Relaxed crystal structures

LiPdSb (P63/mmc), relaxed in PBEsol:
{"group": "P6_3/mmc", "cell": {"a": 4.592, "c": 5.703}, "sites": [["Li", "2a", 0, 0, 0], ["Pd", "2c", "1/3", "2/3", 0.25], ["Sb", "2d", "1/3", "2/3", 0.75]]}

BaPdZn (P63/mmc), relaxed in LDA:
{"group": "P6_3/mmc", "cell": {"a": 4.368, "c": 8.874}, "sites": [["Ba", "2a", 0, 0, 0], ["Pd", "2c", "1/3", "2/3", 0.25], ["Zn", "2d", "1/3", "2/3", 0.75]]}

LiPdSi (P63/mmc), relaxed in r2SCAN:
{"group": "P6_3/mmc", "cell": {"a": 4.25, "c": 5.218}, "sites": [["Li", "2a", 0, 0, 0], ["Pd", "2c", "1/3", "2/3", 0.25], ["Si", "2d", "1/3", "2/3", 0.75]]}

MgPdSi (P63/mmc), relaxed in r2SCAN:
{"group": "P6_3/mmc", "cell": {"a": 4.236, "c": 6.124}, "sites": [["Mg", "2a", 0, 0, 0], ["Pd", "2c", "1/3", "2/3", 0.25], ["Si", "2d", "1/3", "2/3", 0.75]]}
